Relaxed structures: Fm-3m Au(100) on Fm-3m MgS(100)

8 cells of Au(100) on 5 of MgS(100), with [010] along [01-3]; the film is strained by −0.4% and −0.4% in the plane and +0.6% along its normal. The learned potential PET-MAD placed the film on the substrate, for up to three pairs of terminations. DFT then relaxed up to 6 Å on each side of the interface, with the rest of the substrate held and the rest of the film rigid, and the same atoms of each slab alone.

The interface (Au48Mg35S35), relaxed in r2SCAN+rVV10:
118
Lattice="3.6629 7.3259 0 -7.3259 3.6629 0 0 0 43.2" pbc="T T F"
S -1.833 1.828 7.322
S -5.496 5.491 7.322
S -1.833 5.491 7.322
S 1.83 5.491 7.322
S -1.833 9.153 7.322
Mg -3.666 3.662 7.506
Mg -0.003 3.662 7.506
Mg -3.666 7.325 7.506
Mg -0.003 7.325 7.506
Mg 3.66 7.325 7.506
Mg -1.832 1.831 9.933
Mg -5.495 5.494 9.933
Mg -1.832 5.494 9.933
Mg 1.831 5.494 9.933
Mg -1.832 9.156 9.933
S -3.664 3.66 10.013
S -0.001 3.66 10.013
S -3.664 7.323 10.013
S -0.001 7.323 10.013
S -3.664 10.986 10.013
Mg 0 0 12.577
S -1.832 1.831 12.577
Mg -3.663 3.663 12.577
Mg 0 3.663 12.577
S -5.494 5.494 12.577
S -1.832 5.494 12.577
S 1.831 5.494 12.577
Mg -3.663 7.326 12.577
Mg 0 7.326 12.577
S -1.832 9.157 12.577
S 0 0 15.167
Mg -1.832 1.831 15.167
S -3.663 3.663 15.167
S 0 3.663 15.167
Mg -5.494 5.494 15.167
Mg -1.832 5.494 15.167
Mg 1.831 5.494 15.167
S -3.663 7.326 15.167
S 0 7.326 15.167
Mg -1.832 9.157 15.167
Mg 0 0 17.757
S -1.832 1.831 17.757
Mg -3.663 3.663 17.757
Mg 0 3.663 17.757
S -5.494 5.494 17.757
S -1.832 5.494 17.757
S 1.831 5.494 17.757
Mg -3.663 7.326 17.757
Mg 0 7.326 17.757
S -1.832 9.157 17.757
S 0.001 0.01 20.348
S -3.655 3.667 20.348
S 0.002 3.666 20.341
S -3.668 7.327 20.348
S 0.003 7.322 20.348
Mg -1.822 1.83 20.352
Mg -5.488 5.505 20.352
Mg -1.834 5.49 20.352
Mg 1.826 5.502 20.351
Mg -1.83 9.16 20.353
Mg -3.661 3.647 22.944
Mg -7.302 3.666 22.945
Mg 0.003 3.667 22.925
Mg -0.018 7.332 22.945
Mg -3.659 7.351 22.945
S -1.829 9.162 22.885
S -1.812 1.829 22.957
S -5.484 5.515 22.957
S -1.835 5.483 22.958
S 1.818 5.506 22.957
Au -0.857 1.794 25.526
Au -1.859 4.537 25.525
Au 0.885 5.542 25.525
Au -5.437 6.459 25.525
Au -4.55 3.631 25.686
Au -2.748 7.369 25.684
Au -0.024 8.232 25.685
Au -3.612 10.094 25.685
Au 0.014 3.668 27.532
Au -2.699 2.778 27.677
Au -6.423 4.618 27.677
Au -3.649 5.5 27.677
Au -0.875 6.38 27.676
Au 1.845 7.33 27.678
Au -4.6 8.22 27.675
Au -1.818 9.162 27.777
Au -0.9 1.859 29.727
Au -4.566 3.689 29.741
Au -1.795 4.582 29.727
Au 0.927 5.476 29.727
Au -5.504 6.417 29.727
Au -2.733 7.31 29.741
Au 0.034 8.247 29.741
Au -3.67 10.076 29.741
Au -2.734 2.751 31.792
Au 0.013 3.667 31.792
Au -6.397 4.582 31.792
Au -3.65 5.498 31.792
Au -0.903 6.414 31.792
Au 1.844 7.329 31.792
Au -4.566 8.245 31.792
Au -1.819 9.161 31.792
Au -0.909 1.825 33.874
Au -4.572 3.657 33.874
Au -1.825 4.572 33.874
Au 0.922 5.488 33.874
Au -5.488 6.404 33.874
Au -2.74 7.32 33.874
Au 0.007 8.235 33.874
Au -3.656 10.067 33.874
Au -2.74 2.742 35.928
Au 0.007 3.658 35.928
Au -6.403 4.574 35.928
Au -3.656 5.489 35.928
Au -0.908 6.405 35.928
Au 1.839 7.321 35.928
Au -4.571 8.237 35.928
Au -1.824 9.152 35.928

The strained slab of Fm-3m Au(100) alone (Au48), relaxed in r2SCAN+rVV10:
48
Lattice="3.6629 7.3259 0 -7.3259 3.6629 0 0 0 24" pbc="T T F"
Au -0.892 1.846 6.828
Au -4.554 3.677 6.827
Au -1.806 4.591 6.829
Au 0.939 5.511 6.829
Au -5.47 6.426 6.828
Au -2.724 7.337 6.825
Au 0.023 8.255 6.829
Au -3.641 10.087 6.829
Au -2.728 2.755 8.884
Au 0.02 3.673 8.885
Au -6.393 4.589 8.881
Au -3.645 5.502 8.882
Au -0.9 6.42 8.884
Au 1.849 7.335 8.887
Au -4.56 8.25 8.883
Au -1.815 9.168 8.88
Au -0.903 1.836 10.966
Au -4.569 3.664 10.963
Au -1.822 4.583 10.964
Au 0.927 5.496 10.966
Au -5.481 6.411 10.964
Au -2.734 7.331 10.966
Au 0.011 8.244 10.965
Au -3.653 10.076 10.965
Au -2.737 2.746 13.039
Au 0.01 3.662 13.039
Au -6.401 4.577 13.039
Au -3.653 5.493 13.039
Au -0.906 6.409 13.039
Au 1.841 7.325 13.039
Au -4.569 8.24 13.039
Au -1.822 9.156 13.039
Au -0.912 1.82 15.121
Au -4.575 3.652 15.121
Au -1.828 4.567 15.121
Au 0.919 5.483 15.121
Au -5.491 6.399 15.121
Au -2.744 7.315 15.121
Au 0.003 8.23 15.121
Au -3.659 10.062 15.121
Au -2.743 2.737 17.174
Au 0.004 3.653 17.174
Au -6.406 4.569 17.174
Au -3.659 5.485 17.174
Au -0.911 6.4 17.174
Au 1.836 7.316 17.174
Au -4.574 8.232 17.174
Au -1.827 9.148 17.174
